Relaxed structures from a DFT study of interstitial C at the coincidence interface of tetragonal MoSi2(110) with TiN(001)

They can include metastable forms and reference structures, such as a clean host or a free molecule. Learned potentials proposed many of the starting structures, and made any amorphous part.

A slab (Mo36N48Si72Ti48), relaxed in r2SCAN with the first 42 atoms held:
204
Lattice="9.0347 0 0 -2.2909 11.755 0 0 0 33.37" pbc="T T F"
N 0.235 2.967 12.846
N 6.382 5.885 12.843
N 3.549 8.816 12.843
N 0.661 11.734 12.846
Ti 1.741 4.432 12.917
N 0.354 5.9 12.868
N 3.402 5.889 12.88
Ti 1.939 7.334 12.92
Ti -1.043 7.367 12.92
N 0.542 8.801 12.868
N 6.528 8.812 12.88
Ti -0.845 10.269 12.917
Ti 4.832 4.366 12.992
Ti 7.868 4.489 12.969
Ti 2.062 10.212 12.969
Ti 5.098 10.335 12.992
Ti 4.453 1.366 13.128
Ti 7.769 1.58 13.128
N 3.169 2.985 13.073
N 6.285 2.974 13.062
N -2.274 11.716 13.073
N 3.646 11.727 13.062
Ti 4.965 7.35 13.192
Ti 1.593 1.473 13.319
Si 2.808 0.728 15.532
Si 0.379 2.218 15.532
Mo 2.753 3.388 15.46
Mo 7.155 3.435 15.546
Si 0.463 4.778 15.491
Si 2.681 6.053 15.543
Si 7.25 8.648 15.543
Si 0.433 9.923 15.491
Mo -1.858 11.313 15.46
Mo 2.775 11.266 15.546
Si 4.943 4.86 15.604
Si 7.207 6.079 15.554
Si 2.724 8.622 15.554
Si 4.988 9.841 15.604
Si 7.232 0.849 15.675
Si 4.99 2.097 15.675
Mo 0.448 7.35 15.706
Mo 4.965 7.35 15.801
N 1.593 1.473 6.526
N 1.776 4.408 6.538
N 4.787 4.405 6.546
N 7.796 4.406 6.53
N -1.058 7.349 6.526
N 1.954 7.352 6.526
N 4.965 7.351 6.494
N -0.88 10.293 6.538
N 2.135 10.295 6.53
N 5.143 10.296 6.546
N 4.609 1.474 6.563
N 7.612 1.472 6.563
Ti 3.01 0.012 6.715
Ti 6.024 0.009 6.737
Ti 9.03 0.007 6.733
Ti 0.177 2.934 6.715
Ti 3.191 2.939 6.733
Ti 6.198 2.937 6.737
Ti 0.357 5.873 6.689
Ti 3.376 5.879 6.695
Ti 6.377 5.875 6.691
Ti 0.539 8.828 6.689
Ti 3.553 8.826 6.691
Ti 6.555 8.822 6.695
N -0.002 0.009 8.731
N 3.007 0.005 8.704
N 6.019 0.007 8.74
Ti 1.593 1.473 8.709
N 0.179 2.941 8.704
N 3.188 2.937 8.731
N 6.202 2.939 8.74
Ti 1.784 4.413 8.734
Ti 4.787 4.408 8.745
Ti 7.793 4.406 8.713
N 0.357 5.878 8.665
N 3.376 5.879 8.685
N 6.379 5.879 8.68
Ti 1.952 7.344 8.713
Ti -1.057 7.357 8.713
Ti 4.965 7.351 8.668
N 0.538 8.823 8.665
N 3.552 8.822 8.68
N 6.554 8.822 8.685
Ti -0.888 10.288 8.734
Ti 2.138 10.296 8.713
Ti 5.143 10.293 8.745
Ti 4.612 1.475 8.762
Ti 7.61 1.471 8.762
Ti 0.01 0.03 10.844
Ti 3.003 0.033 10.815
Ti 0.184 2.913 10.815
Ti 3.177 2.916 10.844
Ti 0.354 5.874 10.782
Ti 3.424 5.909 10.82
Ti 6.372 5.891 10.813
N 1.954 7.344 10.835
N -1.058 7.357 10.835
N 4.965 7.35 10.835
Ti 0.542 8.827 10.782
Ti 3.558 8.81 10.813
Ti 6.507 8.792 10.821
Ti 5.998 0.01 10.877
N 1.593 1.473 10.877
N 4.605 1.479 10.937
N 7.617 1.467 10.937
Ti 6.224 2.936 10.877
N 1.788 4.415 10.852
N 4.79 4.394 10.89
N 7.801 4.41 10.863
N -0.892 10.287 10.852
N 2.129 10.291 10.863
N 5.14 10.307 10.889
Si 6.106 0.144 17.829
Si 1.581 0.163 17.77
Mo 3.84 1.459 17.797
Mo 8.381 1.486 17.798
Si 1.604 2.782 17.77
Si 6.115 2.801 17.829
Si -0.692 4.096 17.779
Si 3.816 4.073 17.779
Mo 1.576 5.361 17.829
Si -0.676 6.698 17.824
Si 1.571 8.002 17.824
Mo -0.682 9.339 17.829
Si 1.587 10.605 17.779
Si 6.114 10.627 17.779
Mo 6.101 5.362 17.86
Si 3.818 6.699 17.871
Si 6.112 8.001 17.871
Mo 3.828 9.338 17.86
Si 2.729 0.82 20.084
Si 7.254 0.829 20.085
Si 0.456 2.124 20.084
Si 4.966 2.116 20.085
Mo 2.716 3.421 20.071
Mo 7.238 3.422 20.08
Si 0.461 4.738 20.078
Si 4.975 4.74 20.083
Si 2.691 6.032 20.094
Si 7.217 6.039 20.095
Mo 0.447 7.35 20.09
Mo 4.964 7.35 20.102
Si 2.713 8.661 20.095
Si 7.238 8.668 20.095
Si 0.434 9.961 20.078
Si 4.954 9.959 20.083
Mo -1.822 11.279 20.071
Mo 2.691 11.278 20.08
Si 1.588 0.162 22.346
Si 6.106 0.162 22.346
Mo 3.85 1.472 22.34
Mo 8.37 1.472 22.34
Si 1.596 2.781 22.346
Si 6.113 2.782 22.346
Si -0.683 4.079 22.348
Si 3.833 4.077 22.346
Mo 1.579 5.388 22.343
Mo 6.097 5.387 22.344
Mo -0.685 9.311 22.343
Mo 3.831 9.311 22.344
Si 1.576 10.62 22.348
Si 6.095 10.621 22.346
Si -0.673 6.7 22.353
Si 3.843 6.699 22.355
Si 1.567 7.999 22.353
Si 6.085 7.999 22.355
Si 2.74 0.828 24.63
Si 7.258 0.828 24.63
Si 0.445 2.115 24.63
Si 4.962 2.115 24.63
Mo 2.715 3.43 24.588
Mo 7.233 3.43 24.588
Si 0.469 4.745 24.633
Si 4.986 4.745 24.632
Si 2.691 6.033 24.633
Si 7.209 6.033 24.632
Mo 0.446 7.349 24.591
Mo 4.964 7.349 24.591
Si 2.719 8.665 24.632
Si 7.237 8.665 24.633
Si 0.424 9.953 24.633
Si 4.942 9.953 24.632
Mo -1.822 11.268 24.588
Mo 2.695 11.268 24.589
Mo 3.851 1.472 26.781
Mo 8.368 1.471 26.781
Mo 1.581 5.389 26.784
Mo 6.098 5.389 26.782
Mo -0.688 9.309 26.784
Mo 3.83 9.309 26.782
Si 1.564 0.155 26.866
Si 6.082 0.155 26.866
Si 1.62 2.788 26.866
Si 6.137 2.788 26.866
Si -0.706 4.072 26.867
Si 3.812 4.072 26.867
Si -0.65 6.707 26.868
Si 3.867 6.707 26.868
Si 1.543 7.991 26.867
Si 6.06 7.991 26.868
Si 1.599 10.626 26.867
Si 6.116 10.626 26.867
